Relaxed structures: SrMg2Au

In SrMg2Au, one Sr atom in 8 was replaced by K or La. All runs used one cell of 32 atoms, in which the atoms and the lattice relaxed.

SrMg2Au (Cmcm), relaxed in r2SCAN:
{"group": "Cmcm", "cell": {"a": 4.421, "b": 11.337, "c": 8.375}, "sites": [["Au", "4c", 0, 0.2304, 0.75], ["Mg", "8f", 0, 0.3348, 0.0593], ["Sr", "4c", 0, 0.0519, 0.25]]}

SrMg2Au (Cmcm), relaxed in HSE06:
{"group": "Cmcm", "cell": {"a": 4.434, "b": 11.357, "c": 8.438}, "sites": [["Au", "4c", 0, 0.2302, 0.75], ["Mg", "8f", 0, 0.336, 0.0588], ["Sr", "4c", 0, 0.0526, 0.25]]}

K substituting for Sr in SrMg2Au (Cmcm), 1 in 8, relaxed in r2SCAN:
{"group": "Fmm2", "cell": {"a": 8.853, "b": 16.718, "c": 22.876}, "sites": [["Au", "4a", 0, 0, 0.2398], ["Au", "4a", 0, 0, 0.7446], ["Au", "8b", 0.25, 0.25, 0.2596], ["Au", "8c", 0, 0.2489, 0.5095], ["Au", "8d", 0.2465, 0, 0.9877], ["K", "4a", 0, 0, 0.6007], ["Mg", "8c", 0, 0.0942, 0.4582], ["Mg", "8c", 0, 0.0959, 0.9571], ["Mg", "8c", 0, 0.1551, 0.2922], ["Mg", "8c", 0, 0.1557, 0.7925], ["Mg", "16e", 0.2489, 0.1547, 0.041], ["Mg", "16e", 0.2496, 0.0948, 0.7094], ["Sr", "4a", 0, 0, 0.0987], ["Sr", "8b", 0.25, 0.25, 0.4007], ["Sr", "8c", 0, 0.2491, 0.1506], ["Sr", "8d", 0.2492, 0, 0.3491]]}

K substituting for Sr in SrMg2Au (Cmcm), 1 in 8, relaxed in PBEsol:
{"group": "Fmm2", "cell": {"a": 8.793, "b": 16.652, "c": 22.389}, "sites": [["Au", "4a", 0, 0, 0.2394], ["Au", "4a", 0, 0, 0.744], ["Au", "8b", 0.25, 0.25, 0.2601], ["Au", "8c", 0, 0.2492, 0.51], ["Au", "8d", 0.2462, 0, 0.9873], ["K", "4a", 0, 0, 0.5993], ["Mg", "8c", 0, 0.0949, 0.4558], ["Mg", "8c", 0, 0.0967, 0.9547], ["Mg", "8c", 0, 0.1542, 0.2946], ["Mg", "8c", 0, 0.1549, 0.795], ["Mg", "16e", 0.2492, 0.0956, 0.7067], ["Mg", "16e", 0.2494, 0.1537, 0.0437], ["Sr", "4a", 0, 0, 0.0972], ["Sr", "8b", 0.25, 0.25, 0.4023], ["Sr", "8c", 0, 0.2487, 0.152], ["Sr", "8d", 0.2491, 0, 0.3476]]}

K substituting for Sr in SrMg2Au (Cmcm), 1 in 8, relaxed in HSE06:
{"group": "Fmm2", "cell": {"a": 8.876, "b": 16.853, "c": 22.918}, "sites": [["Au", "4a", 0, 0, 0.24], ["Au", "4a", 0, 0, 0.7448], ["Au", "8b", 0.25, 0.25, 0.2595], ["Au", "8c", 0, 0.2491, 0.5094], ["Au", "8d", 0.2464, 0, 0.9877], ["K", "4a", 0, 0, 0.6005], ["Mg", "8c", 0, 0.0943, 0.4576], ["Mg", "8c", 0, 0.0961, 0.9566], ["Mg", "8c", 0, 0.1549, 0.2928], ["Mg", "8c", 0, 0.1555, 0.7931], ["Mg", "16e", 0.2491, 0.1545, 0.0415], ["Mg", "16e", 0.2497, 0.095, 0.7089], ["Sr", "4a", 0, 0, 0.0984], ["Sr", "8b", 0.25, 0.25, 0.401], ["Sr", "8c", 0, 0.2491, 0.1508], ["Sr", "8d", 0.249, 0, 0.3488]]}

La substituting for Sr in SrMg2Au (Cmcm), 1 in 8, relaxed in r2SCAN:
{"group": "Fmm2", "cell": {"a": 8.853, "b": 16.7, "c": 22.473}, "sites": [["Au", "4a", 0, 0, 0.24], ["Au", "4a", 0, 0, 0.7371], ["Au", "8b", 0.25, 0.25, 0.2598], ["Au", "8c", 0, 0.2495, 0.0106], ["Au", "8d", 0.248, 0, 0.4918], ["La", "4a", 0, 0, 0.5978], ["Mg", "8c", 0, 0.0956, 0.9577], ["Mg", "8c", 0, 0.0965, 0.4567], ["Mg", "8c", 0, 0.1537, 0.7926], ["Mg", "8c", 0, 0.154, 0.2929], ["Mg", "16e", 0.2479, 0.1541, 0.5446], ["Mg", "16e", 0.2498, 0.0957, 0.205], ["Sr", "4a", 0, 0, 0.0989], ["Sr", "8b", 0.25, 0.25, 0.4014], ["Sr", "8c", 0, 0.2489, 0.6516], ["Sr", "8d", 0.2498, 0, 0.8486]]}

La substituting for Sr in SrMg2Au (Cmcm), 1 in 8, relaxed in PBEsol:
{"group": "Fmm2", "cell": {"a": 8.806, "b": 16.607, "c": 22.044}, "sites": [["Au", "4a", 0, 0, 0.2396], ["Au", "4a", 0, 0, 0.7365], ["Au", "8b", 0.25, 0.25, 0.2603], ["Au", "8c", 0, 0.2495, 0.011], ["Au", "8d", 0.2476, 0, 0.4914], ["La", "4a", 0, 0, 0.5962], ["Mg", "8c", 0, 0.0961, 0.9555], ["Mg", "8c", 0, 0.0971, 0.4546], ["Mg", "8c", 0, 0.1531, 0.7949], ["Mg", "8c", 0, 0.1534, 0.2951], ["Mg", "16e", 0.248, 0.1535, 0.5467], ["Mg", "16e", 0.2499, 0.0962, 0.203], ["Sr", "4a", 0, 0, 0.0976], ["Sr", "8b", 0.25, 0.25, 0.4027], ["Sr", "8c", 0, 0.2488, 0.653], ["Sr", "8d", 0.2497, 0, 0.8473]]}

La substituting for Sr in SrMg2Au (Cmcm), 1 in 8, relaxed in HSE06:
{"group": "Fmm2", "cell": {"a": 8.883, "b": 16.802, "c": 22.508}, "sites": [["Au", "4a", 0, 0, 0.2399], ["Au", "4a", 0, 0, 0.7368], ["Au", "8b", 0.25, 0.25, 0.2599], ["Au", "8c", 0, 0.2496, 0.0108], ["Au", "8d", 0.2478, 0, 0.4919], ["La", "4a", 0, 0, 0.5974], ["Mg", "8c", 0, 0.0959, 0.9571], ["Mg", "8c", 0, 0.0968, 0.4562], ["Mg", "8c", 0, 0.1534, 0.7932], ["Mg", "8c", 0, 0.1537, 0.2934], ["Mg", "16e", 0.2477, 0.1537, 0.5453], ["Mg", "16e", 0.2497, 0.0959, 0.7042], ["Sr", "4a", 0, 0, 0.0986], ["Sr", "8b", 0.25, 0.25, 0.4017], ["Sr", "8c", 0, 0.249, 0.652], ["Sr", "8d", 0.2498, 0, 0.8483]]}
